Relaxed crystal structures

CeMg2Ge2 (P4/mmm), relaxed in r2SCAN:
{"group": "P4/mmm", "cell": {"a": 4.282, "c": 5.939}, "sites": [["Ce", "1a", 0, 0, 0], ["Mg", "2e", 0, 0.5, 0.5], ["Ge", "2h", 0.5, 0.5, 0.2036]]}

CeMg2Ga2 (P4/mmm), relaxed in r2SCAN:
{"group": "P4/mmm", "cell": {"a": 4.325, "c": 5.983}, "sites": [["Ce", "1a", 0, 0, 0], ["Mg", "2e", 0, 0.5, 0.5], ["Ga", "2h", 0.5, 0.5, 0.2032]]}

YMg2Ga2 (P4/mmm), relaxed in r2SCAN:
{"group": "P4/mmm", "cell": {"a": 4.222, "c": 5.976}, "sites": [["Y", "1a", 0, 0, 0], ["Mg", "2e", 0, 0.5, 0.5], ["Ga", "2h", 0.5, 0.5, 0.2007]]}

YMg2Ge2 (P4/mmm), relaxed in r2SCAN:
{"group": "P4/mmm", "cell": {"a": 4.214, "c": 5.886}, "sites": [["Y", "1a", 0, 0, 0], ["Mg", "2e", 0, 0.5, 0.5], ["Ge", "2h", 0.5, 0.5, 0.2032]]}

ThMg2Sn2 (P4/mmm), relaxed in r2SCAN:
{"group": "P4/mmm", "cell": {"a": 4.397, "c": 6.622}, "sites": [["Th", "1a", 0, 0, 0], ["Mg", "2e", 0, 0.5, 0.5], ["Sn", "2h", 0.5, 0.5, 0.2137]]}

AcMg2Ga2 (P4/mmm), relaxed in r2SCAN:
{"group": "P4/mmm", "cell": {"a": 4.505, "c": 6.013}, "sites": [["Ac", "1a", 0, 0, 0], ["Mg", "2e", 0, 0.5, 0.5], ["Ga", "2h", 0.5, 0.5, 0.2114]]}

ThMg2Ge2 (P4/mmm), relaxed in r2SCAN:
{"group": "P4/mmm", "cell": {"a": 4.241, "c": 5.957}, "sites": [["Th", "1a", 0, 0, 0], ["Mg", "2e", 0, 0.5, 0.5], ["Ge", "2h", 0.5, 0.5, 0.2062]]}

LaMg2Ga2 (P4/mmm), relaxed in r2SCAN:
{"group": "P4/mmm", "cell": {"a": 4.395, "c": 5.971}, "sites": [["La", "1a", 0, 0, 0], ["Mg", "2e", 0, 0.5, 0.5], ["Ga", "2h", 0.5, 0.5, 0.2061]]}
